Relaxed structures: P63/mmc Ti2GaN(0001) on Fm-3m Cu(111)

3 cells of Ti2GaN(0001) on 4 of Cu(111), with [01-10] along [10-1]; the film is strained by −2.6% and −2.6% in the plane and +1.5% along its normal. The learned potential PET-MAD placed the film on the substrate, for up to three pairs of terminations. DFT then relaxed up to 6 Å on each side of the interface, with the rest of the substrate held and the rest of the film rigid, and the same atoms of each slab alone.

The interface (24 Cu, 6 Ga, 6 N and 12 Ti atoms), relaxed in r2SCAN+rVV10:
48
Lattice="5.0479 0 0 -2.5239 4.3716 0 0 0 38.4" pbc="T T F"
Cu 1.262 0.724 7.38
Cu 3.787 0.724 7.38
Cu 0.001 2.909 7.38
Cu 2.525 2.909 7.38
Cu 0 1.452 9.408
Cu 2.524 1.452 9.408
Cu -1.262 3.638 9.408
Cu 1.262 3.638 9.408
Cu 0.005 0.002 11.44
Cu 2.529 0.002 11.44
Cu -1.257 2.188 11.44
Cu 1.267 2.188 11.44
Cu 1.274 0.724 13.49
Cu 3.793 0.731 13.484
Cu 0.022 2.908 13.481
Cu 2.541 2.916 13.494
Cu 0.002 1.443 15.538
Cu -1.205 3.623 15.536
Cu 1.282 3.663 15.543
Cu 2.517 1.467 15.555
Cu 3.759 2.126 17.648
Cu 1.137 2.266 17.589
Cu -2.38 4.302 17.573
Cu 2.58 0.074 17.675
Ti 4.383 0.34 19.862
Ti 1.932 1.754 19.868
Ti -0.618 3.243 19.875
N 1.052 0.325 21.032
N 1.064 3.234 21.034
N 3.587 1.788 21.065
Ti 2.742 0.324 22.221
Ti 0.227 1.784 22.218
Ti 2.74 3.249 22.217
Ga 4.427 0.328 24.409
Ga 1.903 1.785 24.409
Ga -0.621 3.242 24.409
Ti 2.742 0.326 26.566
Ti 0.218 1.783 26.566
Ti 2.742 3.24 26.566
N 1.06 0.325 27.752
N 3.584 1.782 27.752
N 1.06 3.24 27.752
Ti 4.428 0.324 28.927
Ti 1.904 1.781 28.927
Ti -0.62 3.239 28.927
Ga 2.75 0.321 31.11
Ga 0.226 1.778 31.11
Ga 2.75 3.236 31.11

The strained slab of P63/mmc Ti2GaN(0001) alone (6 Ga, 6 N and 12 Ti atoms), relaxed in r2SCAN+rVV10:
24
Lattice="5.0479 0 0 -2.5239 4.3716 0 0 0 25.6" pbc="T T F"
Ti 4.434 0.332 7.189
Ti 1.91 1.789 7.189
Ti -0.614 3.246 7.189
N 1.066 0.329 8.35
N 3.59 1.786 8.35
N 1.066 3.243 8.35
Ti 2.749 0.328 9.524
Ti 0.225 1.785 9.524
Ti 2.748 3.242 9.524
Ga 4.434 0.332 11.713
Ga 1.91 1.79 11.713
Ga -0.614 3.247 11.713
Ti 2.749 0.33 13.87
Ti 0.225 1.787 13.87
Ti 2.749 3.244 13.87
N 1.067 0.33 15.055
N 3.591 1.787 15.055
N 1.067 3.244 15.055
Ti 4.434 0.329 16.231
Ti 1.911 1.786 16.231
Ti -0.613 3.243 16.231
Ga 2.757 0.325 18.414
Ga 0.233 1.783 18.414
Ga 2.757 3.24 18.414
